Relaxed structures: Fm-3m LaSb(100) on Fm-3m HfN(100)

1 cell of LaSb(100) on 2 of HfN(100), with [01-1] along [001]; the film is strained by −2.4% and −2.4% in the plane and +0.6% along its normal. The learned potential PET-MAD placed the film on the substrate, for up to three pairs of terminations. DFT then relaxed up to 6 Å on each side of the interface, with the rest of the substrate held and the rest of the film rigid, and the same atoms of each slab alone.

The interface (12 Hf, 4 La, 12 N and 4 Sb atoms), relaxed in r2SCAN+rVV10:
32
Lattice="3.192 3.192 0 -3.192 3.192 0 0 0 38.4" pbc="T T F"
N -3.185 3.192 7.163
N 0.007 3.192 7.163
Hf -1.591 1.596 7.365
Hf -1.591 4.788 7.365
N -1.592 1.595 9.503
Hf -3.19 3.191 9.524
Hf 0.002 3.191 9.524
N -1.592 4.787 9.503
N 0 0 11.776
Hf -1.596 1.596 11.776
Hf 1.596 1.596 11.776
N 0 3.192 11.776
N 1.595 1.596 13.989
N 1.595 4.788 13.95
Hf -0.001 3.192 14.057
Hf 3.191 3.192 14.057
Hf 1.594 4.788 16.213
Hf 1.595 1.597 16.293
N -0.002 3.193 16.395
N 3.191 3.192 16.395
N 1.594 4.789 18.337
N 1.594 1.596 18.621
Hf -0.002 3.192 18.617
Hf 3.19 3.193 18.616
Sb 1.592 4.788 21.184
La 1.593 1.596 21.487
Sb 1.59 1.596 24.698
La 1.59 4.788 24.687
Sb 1.588 4.789 27.942
La 1.591 1.595 27.961
La -1.601 1.601 31.109
Sb 1.59 1.602 31.278

The strained slab of Fm-3m LaSb(100) alone (4 La and 4 Sb atoms), relaxed in r2SCAN+rVV10:
8
Lattice="3.192 3.192 0 -3.192 3.192 0 0 0 23.04" pbc="T T F"
Sb 1.583 4.795 6.567
La 1.583 1.602 6.67
Sb 1.581 1.597 9.887
La 1.581 4.789 9.854
Sb 1.579 4.781 13.146
La 1.581 1.587 13.164
La 1.582 4.785 16.312
Sb 1.581 1.595 16.482
